Relaxed point defects in CoGa2 (P4/mmm)

Each is one defect in a periodic cell, named by the atoms that it adds and removes. Nearby atoms may have rearranged, and its site needn't be the most stable one. Unless it was free, the lattice is the bulk crystal's, which may come from another functional.

Pt in place of one Co atom (Co15Ga32Pt), relaxed in r2SCAN:
48
Lattice="0 8.1705 -5.2513 8.1705 0 -5.2513 0 -8.1705 -5.2513" pbc="T T T"
Ga 6.06 0 -14.386
Ga 6.128 0 -11.803
Co 4.095 0 -10.503
Ga 6.122 -4.083 -9.191
Ga 4.088 -2.048 -9.191
Ga 6.128 0 -9.203
Ga 4.088 2.048 -9.191
Ga 6.122 4.083 -9.191
Ga 0 -2.111 -9.134
Ga 2.111 0 -9.134
Ga 0 2.111 -9.134
Co 4.085 -4.085 -7.877
Co 0 0 -7.854
Co 4.085 0 -7.877
Co 4.085 4.085 -7.877
Ga 4.088 -6.122 -6.563
Ga 2.048 -4.083 -6.563
Ga 6.122 -4.088 -6.563
Ga 0 -2.042 -6.551
Ga 4.083 -2.048 -6.563
Ga 2.042 0 -6.551
Ga 6.06 0 -6.62
Ga 0 2.042 -6.551
Ga 4.083 2.048 -6.563
Ga 2.048 4.083 -6.563
Ga 6.122 4.088 -6.563
Ga 4.088 6.122 -6.563
Co 0 -4.075 -5.251
Co 4.085 -4.085 -5.251
Co 0 0 -5.251
Co 4.075 0 -5.251
Co 0 4.075 -5.251
Co 4.085 4.085 -5.251
Ga 0 -2.042 -3.951
Ga 2.042 0 -3.951
Ga 0 2.042 -3.951
Ga 2.048 -4.083 -3.94
Ga 4.083 -2.048 -3.94
Ga 4.083 2.048 -3.94
Ga 2.048 4.083 -3.94
Co 0 -4.085 -2.626
Co 0 0 -2.648
Co 4.085 0 -2.626
Co 0 4.085 -2.626
Ga 0 -2.111 -1.368
Ga 2.111 0 -1.368
Ga 0 2.111 -1.368
Pt 0 0 0

Pt in place of one Ga atom (Co16Ga31Pt), relaxed in r2SCAN:
48
Lattice="0 8.1705 -5.2513 8.1705 0 -5.2513 0 -8.1705 -5.2513" pbc="T T T"
Ga 6.129 -4.025 -11.811
Ga 4.092 -2.039 -11.813
Ga 6.129 -0.053 -11.816
Ga 4.091 2.046 -11.814
Co 4.093 -4.083 -10.496
Co 4.087 0.003 -10.496
Co 4.088 4.088 -10.496
Ga 6.19 -7.954 -9.188
Ga 6.19 -4.297 -9.188
Ga 4.091 -2.04 -9.188
Ga 6.135 0.052 -9.188
Ga 1.99 0.218 -9.188
Ga 4.111 2.046 -9.188
Ga 1.989 3.871 -9.188
Ga 6.136 4.039 -9.188
Ga 4.091 6.131 -9.188
Co 4.093 -8.167 -7.88
Co 4.093 -4.083 -7.88
Co 4.087 0.003 -7.88
Co 4.088 4.088 -7.88
Co 0.004 -0.129 -7.844
Ga 0.006 2.045 -6.662
Ga 2.053 -4.024 -6.559
Ga 6.129 -4.025 -6.564
Ga 0.008 -2.04 -6.562
Ga 4.091 -2.039 -6.562
Ga 2.052 -0.055 -6.565
Ga 6.129 -0.052 -6.56
Ga 4.091 2.046 -6.562
Ga 2.052 4.146 -6.565
Ga 0.007 6.131 -6.562
Ga 2.052 8.116 -6.56
Ga 0.007 -6.125 -6.463
Co 0.004 -3.951 -5.281
Co 0.004 8.042 -5.281
Co 4.093 0.004 -5.244
Co 0.006 0.051 -5.25
Co 0.007 4.04 -5.249
Pt 0.001 -6.124 -3.937
Ga 0.003 -1.993 -3.936
Ga 2.046 0.054 -3.937
Ga 0.001 2.045 -3.937
Ga 4.072 2.046 -3.936
Ga 2.046 4.036 -3.937
Ga 0.004 6.084 -3.937
Co 0.004 -3.952 -2.592
Co 0.006 0.051 -2.624
Co 0.007 4.04 -2.624
